Relaxed point defects in BiAlO3 (Pcca)

Each is one defect in a periodic cell, named by the atoms that it adds and removes. Nearby atoms may have rearranged, and its site needn't be the most stable one. Unless it was free, the lattice is the bulk crystal's, which may come from another functional.

One O vacancy (Al16Bi16O47, charge +2), loosely relaxed in r2SCAN:
79
Lattice="10.6711 0 0 5.3355 0 -9.9039 5.3355 10.1028 0" pbc="T T T"
O 10.116 3.825 -9.394
O 15.405 3.788 -9.382
O 10.134 8.841 -9.434
O 15.425 8.865 -9.444
O 13.92 1.108 -9.282
O 8.582 1.158 -9.305
O 13.909 6.215 -9.259
O 8.581 6.182 -9.231
Al 13.979 2.822 -9.002
Bi 6.644 0.036 -8.861
Bi 11.884 5.167 -8.783
Bi 17.279 10.033 -8.823
Bi 17.313 4.985 -8.743
Al 9.341 2.528 -8.461
Al 9.29 7.624 -8.466
Al 14.636 7.628 -8.457
O 13.286 8.301 -7.474
O 10.656 1.95 -7.421
O 8.036 3.213 -7.434
O 13.277 3.216 -7.437
O 10.653 7.043 -7.422
O 15.987 7.102 -7.42
O 18.691 8.299 -7.407
Al 11.989 2.522 -6.397
Al 12.035 7.618 -6.4
Al 17.361 7.619 -6.407
Bi 14.697 4.991 -6.112
Bi 9.453 5.174 -6.084
Bi 4.026 0.033 -5.991
Bi 14.735 10.029 -6.037
Al 7.364 2.814 -5.856
O 7.431 1.099 -5.583
O 12.759 1.151 -5.563
O 7.428 6.204 -5.618
O 12.756 6.177 -5.643
O 5.935 3.775 -5.466
O 11.222 3.818 -5.455
O 11.208 8.836 -5.421
O 16.589 8.854 -5.404
O 8.515 3.599 -4.692
O 13.935 3.803 -4.49
O 13.892 8.798 -4.479
O 8.583 8.863 -4.497
O 4.767 1.135 -4.262
O 10.096 1.107 -4.303
O 10.04 6.135 -4.265
O 15.428 6.173 -4.347
Bi 12.081 5.004 -3.884
Bi 6.632 5.141 -3.88
Bi 12.044 10.039 -3.848
Bi 17.377 10.102 -3.839
Al 9.387 2.527 -3.509
Al 4.054 2.562 -3.489
Al 9.373 7.61 -3.514
Al 14.699 7.568 -3.497
O 2.695 2.06 -2.461
O 8.027 2.064 -2.468
O 10.686 3.249 -2.52
O 5.368 3.254 -2.464
O 13.366 7.006 -2.458
O 8.029 7.095 -2.459
O 10.708 8.219 -2.497
O 16.017 8.224 -2.48
Al 6.646 2.526 -1.453
Al 11.978 2.559 -1.468
Al 12.005 7.567 -1.454
Al 6.659 7.611 -1.438
Bi 3.966 0.015 -1.118
Bi 3.921 5.015 -1.074
Bi 9.371 5.16 -1.081
Bi 14.638 10.055 -1.109
O 5.916 1.117 -0.658
O 11.244 1.141 -0.699
O 5.965 6.143 -0.696
O 11.25 6.184 -0.608
O 12.74 3.812 -0.462
O 12.789 8.808 -0.469
O 7.428 8.876 -0.454
O 7.494 3.607 -0.263

One Al vacancy (Al15Bi16O48, charge -3), relaxed in r2SCAN:
79
Lattice="10.6711 0 0 5.3355 0 -9.9039 5.3355 10.1028 0" pbc="T T T"
O 13.724 1.298 -9.591
O 10.278 3.756 -9.579
O 8.563 1.245 -9.321
O 15.446 3.801 -9.319
O 8.644 6.167 -9.298
O 13.935 6.241 -9.313
O 15.41 8.906 -9.314
O 10.026 8.989 -9.293
Bi 12.028 5.048 -8.834
Bi 17.313 10.096 -8.836
Bi 6.577 0.172 -8.673
Bi 17.43 4.877 -8.675
Al 14.568 2.467 -8.551
Al 9.426 2.586 -8.549
Al 9.328 7.58 -8.46
Al 14.663 7.579 -8.397
O 5.028 1.512 -7.633
O 8.279 3.536 -7.641
O 10.697 1.951 -7.478
O 13.284 3.103 -7.493
O 10.684 7.038 -7.459
O 18.624 8.122 -7.48
O 15.97 6.986 -7.363
O 13.341 8.173 -7.382
Al 11.999 2.522 -6.41
Al 17.345 7.549 -6.394
Al 11.986 7.601 -6.393
Bi 4.03 0.041 -6.075
Bi 9.306 5.003 -6.077
Bi 9.306 0.012 -6.032
Bi 14.71 5.033 -6.027
O 7.571 1.107 -5.522
O 12.758 1.205 -5.519
O 11.254 3.839 -5.505
O 5.769 3.933 -5.505
O 7.428 6.202 -5.544
O 12.695 6.288 -5.465
O 11.246 8.943 -5.526
O 16.65 8.859 -5.452
O 4.741 1.201 -4.405
O 10.136 1.189 -4.383
O 8.596 3.843 -4.399
O 13.878 3.859 -4.37
O 15.394 6.248 -4.36
O 13.956 8.905 -4.354
O 10.071 6.235 -4.3
O 8.597 8.906 -4.294
Bi 6.711 0.104 -3.921
Bi 6.63 4.946 -3.918
Bi 11.968 5.084 -3.87
Bi 17.381 10.065 -3.87
Al 4.023 2.541 -3.518
Al 9.337 2.509 -3.52
Al 14.685 7.58 -3.478
Al 9.347 7.576 -3.425
O 2.704 1.944 -2.455
O 8.002 1.934 -2.482
O 5.376 3.109 -2.497
O 10.669 3.104 -2.475
O 8.055 6.985 -2.358
O 13.362 6.995 -2.431
O 10.66 8.17 -2.387
O 16.025 8.159 -2.449
Al 12.014 2.525 -1.464
Al 6.681 2.52 -1.398
Al 6.69 7.59 -1.413
Al 12.004 7.561 -1.42
Bi 4.002 5.07 -1.117
Bi 9.436 5.095 -1.066
Bi 9.236 10.065 -1.067
Bi 14.673 10.092 -1.119
O 5.854 1.159 -0.586
O 11.233 1.218 -0.554
O 12.778 3.84 -0.554
O 7.484 3.892 -0.58
O 11.312 6.217 -0.518
O 5.9 6.265 -0.545
O 7.363 8.939 -0.504
O 12.778 8.893 -0.546

One Al vacancy (Al15Bi16O48, charge -2, atomic moments summing to 0.9 μB), loosely relaxed in r2SCAN:
79
Lattice="10.6711 0 0 5.3355 0 -9.9039 5.3355 10.1028 0" pbc="T T T"
O 13.732 1.309 -9.596
O 10.307 3.768 -9.58
O 13.944 6.246 -9.355
O 8.556 1.301 -9.281
O 15.438 3.829 -9.33
O 8.626 6.176 -9.324
O 15.398 8.923 -9.286
O 10.036 8.973 -9.246
Bi 12.059 5.048 -8.839
Bi 17.326 10.095 -8.839
Bi 17.388 4.965 -8.732
Bi 6.578 0.177 -8.637
Al 14.584 2.475 -8.557
Al 9.483 2.608 -8.532
Al 9.313 7.559 -8.45
Al 14.647 7.573 -8.407
O 5.041 1.521 -7.629
O 10.726 1.936 -7.473
O 13.302 3.107 -7.486
O 8.419 3.639 -7.549
O 18.608 8.107 -7.487
O 10.607 6.92 -7.388
O 15.964 6.963 -7.375
O 13.289 8.114 -7.406
Al 12.009 2.532 -6.409
Al 17.339 7.539 -6.398
Al 11.954 7.566 -6.379
Bi 4.006 0.06 -6.08
Bi 9.305 5.011 -6.015
Bi 14.713 5.032 -6.044
Bi 14.648 10.096 -6.048
O 7.556 1.076 -5.587
O 7.458 6.184 -5.557
O 11.208 8.927 -5.551
O 12.755 1.237 -5.483
O 5.767 3.931 -5.52
O 11.235 3.88 -5.539
O 16.655 8.848 -5.453
O 12.703 6.282 -5.444
O 4.742 1.211 -4.416
O 10.123 1.189 -4.41
O 8.602 3.847 -4.37
O 13.869 3.868 -4.355
O 15.408 6.246 -4.374
O 13.95 8.892 -4.374
O 10.071 6.246 -4.334
O 8.579 8.923 -4.294
Bi 6.71 0.1 -3.959
Bi 6.593 4.923 -3.909
Bi 12.008 5.083 -3.853
Bi 17.362 10.067 -3.868
Al 4.019 2.535 -3.512
Al 9.351 2.493 -3.509
Al 14.68 7.573 -3.491
Al 9.318 7.587 -3.438
O 8.006 1.914 -2.492
O 5.39 3.116 -2.512
O 10.69 3.085 -2.477
O 13.342 6.963 -2.462
O 2.72 1.94 -2.428
O 8.037 6.964 -2.377
O 10.647 8.14 -2.403
O 16.01 8.145 -2.445
Al 6.692 2.51 -1.405
Al 12.024 2.521 -1.439
Al 6.688 7.593 -1.414
Al 12.008 7.565 -1.435
Bi 4.024 5.072 -1.113
Bi 9.41 5.087 -1.104
Bi 14.698 10.084 -1.096
Bi 9.223 10.09 -1.034
O 5.852 1.17 -0.576
O 7.492 3.903 -0.611
O 12.782 8.893 -0.563
O 11.237 1.227 -0.519
O 12.79 3.845 -0.534
O 11.307 6.23 -0.513
O 5.899 6.277 -0.526
O 7.359 8.951 -0.515

One Bi vacancy (Al16Bi15O48, charge -3), loosely relaxed in r2SCAN:
79
Lattice="10.6711 0 0 5.3355 0 -9.9039 5.3355 10.1028 0" pbc="T T T"
O 14.004 1.246 -9.431
O 10.031 3.843 -9.355
O 8.647 6.283 -9.373
O 15.345 8.853 -9.403
O 15.435 3.913 -9.296
O 13.886 6.231 -9.339
Bi 12.04 0.009 -9.09
O 8.578 1.089 -8.824
Bi 11.987 4.986 -8.833
Bi 17.359 5.126 -8.83
O 10.103 9.04 -8.758
Al 14.669 2.539 -8.457
Al 14.656 7.563 -8.444
Al 9.286 2.579 -8.344
Al 9.366 7.542 -8.335
O 13.272 3.145 -7.492
O 16.016 6.924 -7.463
O 7.93 3.286 -7.401
O 10.692 6.817 -7.364
O 18.662 8.056 -7.369
O 5.198 1.98 -7.303
O 10.614 2.051 -7.325
O 13.425 8.122 -7.327
Al 6.632 2.511 -6.44
Al 12.003 2.54 -6.385
Al 17.31 7.545 -6.391
Al 12.017 7.589 -6.43
Bi 9.239 0.022 -6.168
Bi 9.431 10.095 -6.155
Bi 14.661 5.036 -6.109
Bi 9.339 5.049 -6.021
O 12.784 1.199 -5.555
O 16.545 8.893 -5.559
O 7.418 1.204 -5.544
O 5.895 3.852 -5.504
O 11.273 3.885 -5.484
O 7.405 6.215 -5.499
O 12.77 6.247 -5.505
O 11.244 8.895 -5.52
O 10.094 1.206 -4.458
O 13.931 3.853 -4.465
O 15.405 6.227 -4.497
O 4.773 1.174 -4.414
O 8.564 3.863 -4.368
O 10.102 6.231 -4.369
O 8.566 8.887 -4.44
O 13.898 8.918 -4.428
Bi 17.329 10.085 -3.965
Bi 6.632 5.023 -3.87
Bi 12.034 5.071 -3.861
Bi 12.012 10.1 -3.804
Al 4.032 2.526 -3.557
Al 14.659 7.567 -3.587
Al 9.321 2.485 -3.523
Al 9.379 7.621 -3.52
O 7.961 1.9 -2.575
O 2.658 2.082 -2.553
O 5.368 3.173 -2.554
O 16.081 7.989 -2.643
O 10.764 8.203 -2.598
O 10.618 3.158 -2.489
O 13.36 6.928 -2.529
O 8.123 6.953 -2.434
Al 6.683 2.499 -1.521
Al 12.009 2.635 -1.519
Al 6.686 7.481 -1.539
Al 12.025 7.603 -1.519
Bi 4.006 5.068 -1.13
Bi 9.338 5.067 -1.107
Bi 3.381 0.083 -0.698
O 5.856 1.223 -0.667
O 12.833 8.881 -0.66
Bi 15.394 10.006 -0.674
O 7.425 3.84 -0.615
O 12.746 3.974 -0.624
O 5.929 6.176 -0.613
O 11.244 6.285 -0.615
O 7.023 8.868 -0.588
O 11.58 1.35 -0.482

One Bi vacancy (Al16Bi15O48, charge -2, atomic moments summing to 0.9 μB), loosely relaxed in r2SCAN:
79
Lattice="10.6711 0 0 5.3355 0 -9.9039 5.3355 10.1028 0" pbc="T T T"
O 8.426 1.543 -9.527
O 13.858 6.443 -9.481
O 13.883 1.253 -9.438
O 8.598 6.39 -9.421
O 10.083 4.009 -9.24
O 15.37 4.141 -9.167
O 15.292 9.055 -9.193
Bi 12.093 0.017 -8.997
O 10.097 9.041 -8.9
Bi 12.064 5.082 -8.824
Bi 17.361 5.196 -8.813
Al 14.894 2.485 -8.625
Al 9.346 2.578 -8.468
Al 9.394 7.564 -8.353
Al 14.668 7.601 -8.411
O 10.687 1.878 -7.538
O 13.371 3.083 -7.536
O 16.049 6.903 -7.508
O 10.694 6.82 -7.37
O 18.689 8.075 -7.357
O 5.252 1.954 -7.289
O 8.051 3.109 -7.346
O 13.414 8.064 -7.271
Al 12.037 2.461 -6.527
Al 6.679 2.457 -6.41
Al 12.013 7.512 -6.358
Al 17.324 7.523 -6.396
Bi 14.65 4.86 -6.086
Bi 14.54 10.042 -6.122
Bi 9.424 10.082 -6.109
Bi 9.309 4.982 -6.025
O 12.757 1.12 -5.622
O 11.257 3.774 -5.589
O 16.489 8.833 -5.567
O 7.375 1.12 -5.494
O 5.934 3.786 -5.472
O 12.761 6.124 -5.506
O 7.388 6.179 -5.502
O 11.225 8.812 -5.436
O 10.046 1.133 -4.467
O 15.379 6.112 -4.452
O 8.531 8.834 -4.458
O 13.896 3.713 -4.395
O 10.095 6.178 -4.375
O 13.87 8.833 -4.427
O 4.719 1.082 -4.309
O 8.602 3.82 -4.338
Bi 17.288 10.044 -3.979
Bi 11.989 4.914 -3.877
Bi 6.628 4.997 -3.85
Bi 12.008 10.051 -3.771
Al 14.649 7.484 -3.589
Al 9.369 2.446 -3.492
Al 9.373 7.578 -3.546
Al 4.011 2.441 -3.437
O 16.046 7.98 -2.644
O 10.735 8.162 -2.562
O 8.031 1.875 -2.493
O 10.774 3.025 -2.542
O 5.377 3.106 -2.512
O 13.347 6.866 -2.505
O 2.686 1.875 -2.355
O 8.117 6.955 -2.416
Al 6.732 2.514 -1.481
Al 6.701 7.597 -1.533
Al 12.059 7.606 -1.505
Al 12.054 2.582 -1.301
Bi 4.051 5.167 -1.084
Bi 9.366 5.173 -1.095
Bi 3.702 0.085 -0.928
O 7.089 9.218 -0.95
Bi 9.909 0.007 -0.736
O 7.42 3.956 -0.676
O 12.723 4.102 -0.693
O 12.824 8.969 -0.722
O 5.871 1.253 -0.586
O 5.927 6.37 -0.501
O 11.215 6.426 -0.486
O 10.982 1.78 -0.136

One interstitial O atom (Al16Bi16O49, charge -2), loosely relaxed in r2SCAN:
81
Lattice="10.6711 0 0 5.3355 0 -9.9039 5.3355 10.1028 0" pbc="T T T"
O 13.797 6.475 -9.792
O 10.059 3.788 -9.423
O 8.587 1.141 -9.291
O 13.911 1.176 -9.305
O 15.306 3.972 -9.332
O 8.579 6.175 -9.287
O 15.404 8.816 -9.283
O 10.073 8.863 -9.306
Bi 12.092 5.098 -8.888
Bi 6.642 0.018 -8.753
Bi 17.292 5.018 -8.807
Bi 17.31 10.072 -8.785
Al 9.32 2.53 -8.466
Al 14.644 2.563 -8.465
Al 9.348 7.516 -8.419
Al 14.463 7.467 -8.373
O 5.325 2.011 -7.449
O 10.649 2.013 -7.398
O 7.985 3.118 -7.441
O 13.32 3.144 -7.443
O 13.33 6.293 -7.431
O 10.693 6.923 -7.403
O 15.96 6.921 -7.444
O 18.66 8.145 -7.439
O 13.331 8.64 -7.432
Al 12.203 7.465 -6.489
Al 6.668 2.527 -6.396
Al 12.018 2.56 -6.399
Al 17.316 7.513 -6.441
Bi 9.361 0.019 -6.106
Bi 9.389 5.019 -6.053
Bi 9.367 10.079 -6.08
Bi 14.577 5.108 -5.972
O 7.417 1.143 -5.574
O 12.766 1.178 -5.564
O 7.429 6.176 -5.578
O 11.273 8.814 -5.567
O 11.372 3.97 -5.522
O 16.604 8.862 -5.548
O 5.941 3.79 -5.434
O 12.876 6.472 -5.07
O 8.618 8.899 -4.451
O 4.748 1.175 -4.42
O 10.153 1.199 -4.406
O 8.634 3.795 -4.412
O 10.057 6.195 -4.381
O 13.986 8.966 -4.386
O 15.509 6.263 -4.318
O 13.862 3.865 -4.221
Bi 6.691 5.018 -3.87
Bi 12.019 10.009 -3.936
Bi 17.338 10.055 -3.894
Bi 11.997 5.074 -3.741
Al 3.997 2.484 -3.472
Al 9.353 2.471 -3.494
Al 9.349 7.573 -3.545
Al 14.676 7.588 -3.495
O 7.964 7.047 -2.577
O 8.012 1.835 -2.507
O 5.351 3.073 -2.484
O 10.685 3.068 -2.487
O 10.687 8.105 -2.487
O 16.024 8.26 -2.485
O 2.694 1.837 -2.426
O 13.411 7.048 -2.366
Al 6.69 2.481 -1.481
Al 12.003 2.471 -1.462
Al 6.687 7.583 -1.458
Al 12.011 7.57 -1.416
Bi 9.347 5.084 -1.211
Bi 3.981 5.024 -1.087
Bi 14.675 10.059 -1.062
Bi 9.325 10.011 -1.02
O 7.485 3.867 -0.727
O 11.19 1.204 -0.555
O 11.287 6.202 -0.578
O 5.835 6.262 -0.648
O 7.357 8.97 -0.565
O 5.924 1.176 -0.541
O 12.706 3.803 -0.545
O 12.726 8.902 -0.506

One interstitial O atom (Al16Bi16O49, charge -1, atomic moments summing to 0.9 μB), loosely relaxed in r2SCAN:
81
Lattice="10.6711 0 0 5.3355 0 -9.9039 5.3355 10.1028 0" pbc="T T T"
O 13.809 6.46 -9.783
O 10.088 3.825 -9.38
O 8.598 1.155 -9.309
O 13.906 1.182 -9.319
O 15.312 3.968 -9.323
O 8.573 6.192 -9.297
O 15.414 8.838 -9.291
O 10.088 8.883 -9.282
Bi 12.086 5.087 -8.915
Bi 6.649 0.036 -8.789
Bi 17.302 5.013 -8.799
Bi 17.325 10.082 -8.782
Al 9.336 2.53 -8.461
Al 14.656 2.551 -8.466
Al 9.351 7.52 -8.417
Al 14.527 7.47 -8.429
O 5.349 1.964 -7.477
O 13.283 8.545 -7.473
O 10.654 1.988 -7.385
O 7.994 3.111 -7.439
O 13.347 3.124 -7.417
O 13.356 6.378 -7.41
O 10.681 6.892 -7.392
O 15.97 6.906 -7.446
O 18.66 8.149 -7.439
Al 6.664 2.525 -6.409
Al 12.023 2.55 -6.388
Al 12.131 7.466 -6.432
Al 17.318 7.522 -6.438
Bi 9.362 0.041 -6.076
Bi 9.381 5.008 -6.057
Bi 9.347 10.088 -6.079
Bi 14.568 5.099 -5.948
O 7.413 1.157 -5.558
O 7.439 6.193 -5.571
O 11.255 8.829 -5.553
O 16.597 8.883 -5.56
O 12.765 1.178 -5.536
O 5.906 3.835 -5.507
O 11.372 3.966 -5.523
O 12.852 6.457 -5.067
O 4.756 1.186 -4.436
O 10.147 1.209 -4.427
O 8.606 3.79 -4.409
O 10.056 6.187 -4.376
O 15.5 6.275 -4.363
O 8.611 8.906 -4.431
O 13.969 8.965 -4.386
O 13.873 3.875 -4.226
Bi 6.689 5.028 -3.886
Bi 12.003 10.028 -3.92
Bi 17.339 10.049 -3.88
Bi 11.973 5.063 -3.729
Al 4.003 2.481 -3.477
Al 9.345 2.471 -3.494
Al 9.341 7.565 -3.539
Al 14.658 7.582 -3.502
O 7.955 7.004 -2.579
O 8.027 1.825 -2.485
O 5.361 3.064 -2.495
O 10.69 3.057 -2.492
O 10.677 8.102 -2.479
O 16.018 8.218 -2.492
O 2.697 1.839 -2.436
O 13.405 7.02 -2.369
Al 6.693 2.478 -1.48
Al 12.015 2.475 -1.463
Al 6.691 7.577 -1.46
Al 12.01 7.566 -1.415
Bi 9.36 5.069 -1.211
Bi 3.981 5.036 -1.078
Bi 14.669 10.058 -1.062
Bi 9.342 10.034 -1.045
O 7.473 3.873 -0.722
O 11.283 6.199 -0.572
O 5.838 6.275 -0.607
O 7.37 8.976 -0.593
O 5.921 1.185 -0.532
O 11.191 1.215 -0.547
O 12.727 3.806 -0.546
O 12.729 8.906 -0.515

One interstitial Al atom (Al17Bi16O48, charge +3), loosely relaxed in r2SCAN:
81
Lattice="10.6711 0 0 5.3355 0 -9.9039 5.3355 10.1028 0" pbc="T T T"
O 8.632 1.245 -9.435
O 15.419 3.759 -9.395
O 8.497 6.167 -9.352
O 13.952 1.062 -9.345
O 10.12 3.824 -9.251
O 13.941 6.105 -9.326
O 15.354 8.865 -9.263
O 10.147 8.809 -9.237
Al 11.616 7.711 -8.98
Bi 17.284 4.967 -8.842
Bi 17.314 10.019 -8.799
Bi 6.749 0.471 -8.701
Bi 12.109 4.695 -8.692
Al 14.622 2.461 -8.503
Al 9.005 7.608 -8.508
Al 9.316 2.512 -8.403
Al 14.533 7.517 -8.441
O 12.885 7.91 -7.69
O 10.522 7.014 -7.578
O 7.859 3.003 -7.507
O 13.19 2.96 -7.549
O 18.393 8.164 -7.477
O 5.298 1.921 -7.431
O 10.557 1.823 -7.344
O 15.747 6.978 -7.257
Al 11.895 2.466 -6.354
Al 6.586 2.544 -6.311
Al 17.161 7.566 -6.32
Al 11.646 7.451 -6.183
Bi 9.258 5.083 -6.071
Bi 9.296 0.019 -5.97
Bi 3.957 0.075 -6.044
Bi 14.638 5.148 -6.047
O 11.287 3.981 -5.659
O 11.275 9.078 -5.609
O 5.928 3.976 -5.542
O 7.433 6.326 -5.456
O 16.563 9.009 -5.495
O 7.49 1.329 -5.402
O 12.792 1.284 -5.412
O 12.833 6.363 -5.426
O 10.258 6.616 -4.852
O 4.822 1.385 -4.599
O 10.159 1.316 -4.532
O 15.481 6.34 -4.502
O 8.676 4.03 -4.27
O 8.642 9.08 -4.285
O 13.911 3.991 -4.241
O 13.923 9.021 -4.197
Bi 6.633 0.072 -3.861
Bi 12.01 5.057 -3.89
Bi 11.993 0.062 -3.829
Bi 6.632 5.094 -3.848
Al 9.433 7.649 -3.599
Al 4.021 2.553 -3.526
Al 9.371 2.551 -3.522
Al 14.664 7.561 -3.498
O 10.776 3.086 -2.558
O 2.769 1.846 -2.471
O 8.109 1.853 -2.46
O 5.405 3.076 -2.529
O 8.155 6.983 -2.527
O 10.79 8.124 -2.526
O 16.063 8.066 -2.511
O 13.415 6.831 -2.436
Al 6.771 7.531 -1.587
Al 6.694 2.421 -1.51
Al 12.091 2.526 -1.524
Al 12.068 7.486 -1.449
Bi 9.343 5.024 -1.115
Bi 9.353 10.003 -1.092
Bi 14.716 10.042 -1.085
Bi 4.05 5.035 -1.034
O 5.925 1.011 -0.707
O 11.292 1.232 -0.582
O 7.402 3.741 -0.555
O 12.825 3.867 -0.611
O 11.215 6.187 -0.582
O 12.884 8.729 -0.428
O 6.04 6.42 -0.336
O 7.263 8.72 -0.334

One interstitial Bi atom (Al16Bi17O48, charge +5), loosely relaxed in r2SCAN:
81
Lattice="10.6711 0 0 5.3355 0 -9.9039 5.3355 10.1028 0" pbc="T T T"
O 14.054 6.433 -9.458
O 8.364 1.242 -9.429
O 15.4 8.987 -9.358
O 10.211 3.962 -9.254
O 15.456 4.011 -9.284
O 8.665 6.329 -9.255
O 9.957 9.136 -9.315
O 13.763 1.495 -9.109
Al 15.343 2.314 -8.932
Bi 11.967 2.707 -8.843
Al 8.925 2.763 -8.714
Bi 17.372 5.238 -8.744
Bi 17.339 9.705 -8.711
Bi 12.007 10.033 -8.746
Bi 12.135 5.967 -8.517
Al 14.797 7.635 -8.429
Al 9.378 7.716 -8.424
O 10.409 1.921 -7.736
O 5.539 1.887 -7.485
O 16.167 7.131 -7.452
O 13.318 7.984 -7.514
O 18.652 8.279 -7.452
O 10.79 7.339 -7.41
O 7.981 3.379 -7.35
O 12.883 3.522 -7.19
Al 6.736 2.582 -6.356
Al 17.474 7.603 -6.251
Bi 14.721 5.031 -6.062
Al 12.278 7.757 -6.063
Bi 9.389 10.1 -6.078
Bi 9.439 0.116 -6.008
Bi 9.434 4.924 -5.985
O 7.492 6.092 -5.655
O 7.457 1.148 -5.584
O 12.704 1.06 -5.589
Al 12.436 2.778 -5.636
O 12.62 6.072 -5.577
O 5.813 3.793 -5.447
O 16.477 8.758 -5.332
O 11.149 8.896 -5.336
O 11.008 3.498 -4.908
O 13.696 8.635 -4.846
O 13.77 3.547 -4.664
O 8.467 8.685 -4.723
O 8.499 3.756 -4.488
O 4.698 1.043 -4.256
O 15.345 6.115 -4.317
O 10.093 0.989 -4.166
O 10.072 6.107 -4.155
Bi 6.675 0.047 -3.873
Bi 6.722 5.035 -3.896
Bi 17.422 9.976 -3.865
Bi 11.996 5.179 -3.677
Al 14.619 7.601 -3.674
Al 9.637 2.658 -3.581
Al 9.304 7.602 -3.56
Al 4.016 2.503 -3.503
O 5.384 3.204 -2.627
O 7.869 7.138 -2.607
O 13.245 7.113 -2.633
O 8.24 2.059 -2.505
O 10.566 8.308 -2.5
O 15.805 8.346 -2.514
O 2.711 2.001 -2.375
O 10.786 3.298 -2.282
Al 6.778 2.594 -1.749
Al 11.924 7.632 -1.574
Al 6.592 7.754 -1.586
Al 12.11 2.601 -1.277
Bi 14.607 10.1 -1.217
Bi 3.943 0.104 -1.124
Bi 9.366 5.06 -1.105
Bi 4.149 5.212 -0.984
O 11.343 6.17 -0.741
O 7.298 9.151 -0.748
O 6.052 1.404 -0.576
O 7.327 3.862 -0.553
O 12.736 8.903 -0.62
O 5.898 6.558 -0.487
O 11.028 1.462 -0.289
O 2.376 3.726 -0.186

One interstitial Bi atom (Al16Bi17O48, charge +4, atomic moments summing to 0.9 μB), loosely relaxed in r2SCAN:
81
Lattice="10.6711 0 0 5.3355 0 -9.9039 5.3355 10.1028 0" pbc="T T T"
O 8.35 1.309 -9.527
O 14.076 6.376 -9.441
O 15.331 9.026 -9.406
O 15.45 3.962 -9.29
O 10.051 9.059 -9.331
O 13.862 1.325 -9.244
O 10.157 3.944 -9.248
O 8.66 6.317 -9.231
Al 15.344 2.267 -8.932
Bi 17.332 5.251 -8.766
Bi 12.057 9.99 -8.792
Bi 11.883 2.612 -8.737
Al 8.841 2.8 -8.692
Bi 17.289 9.627 -8.683
Bi 12.141 5.881 -8.543
Al 14.773 7.655 -8.476
Al 9.414 7.69 -8.409
O 16.229 7.303 -7.558
O 10.126 2.037 -7.53
O 13.309 7.961 -7.537
O 5.465 1.853 -7.444
O 7.807 3.457 -7.407
O 10.792 7.243 -7.381
O 18.715 8.306 -7.426
O 12.985 3.517 -7.123
Al 6.67 2.583 -6.358
Al 17.489 7.63 -6.273
Bi 4.045 0.023 -6.056
Bi 9.439 0.169 -6.08
Bi 14.689 5.024 -6.076
Al 12.284 7.737 -6.079
Bi 9.426 4.926 -5.988
O 7.464 6.102 -5.682
O 7.478 1.188 -5.606
Al 12.471 2.815 -5.584
O 12.643 6.062 -5.556
O 12.704 1.099 -5.549
O 5.765 3.763 -5.396
O 16.518 8.808 -5.38
O 11.178 8.933 -5.398
O 11.024 3.54 -4.897
O 13.692 8.618 -4.853
O 13.783 3.609 -4.604
O 8.484 8.726 -4.643
O 8.501 3.773 -4.476
O 4.749 1.082 -4.254
O 15.352 6.127 -4.348
O 10.064 1.012 -4.216
O 10.08 6.139 -4.205
Bi 6.731 0.034 -3.899
Bi 6.7 5.051 -3.899
Bi 17.373 9.981 -3.843
Al 14.636 7.605 -3.676
Al 9.627 2.657 -3.578
Bi 11.98 5.192 -3.649
Al 4.068 2.541 -3.502
Al 9.324 7.609 -3.534
O 5.405 3.256 -2.592
O 13.29 7.119 -2.605
O 15.902 8.291 -2.594
O 8.242 2.089 -2.474
O 7.942 7.077 -2.549
O 10.631 8.324 -2.537
O 2.754 2.038 -2.384
O 10.806 3.255 -2.292
Al 6.773 2.6 -1.692
Al 11.944 7.618 -1.575
Al 6.618 7.726 -1.593
Al 12.14 2.585 -1.273
Bi 3.987 0.164 -1.194
Bi 9.216 0.077 -1.102
Bi 9.316 4.992 -1.105
Bi 4.137 5.205 -0.978
O 11.314 6.156 -0.797
O 7.321 9.129 -0.769
O 6.012 1.316 -0.66
O 7.313 3.844 -0.492
O 5.92 6.522 -0.494
O 12.739 8.834 -0.542
O 11.063 1.443 -0.29
O 2.336 3.776 -0.208
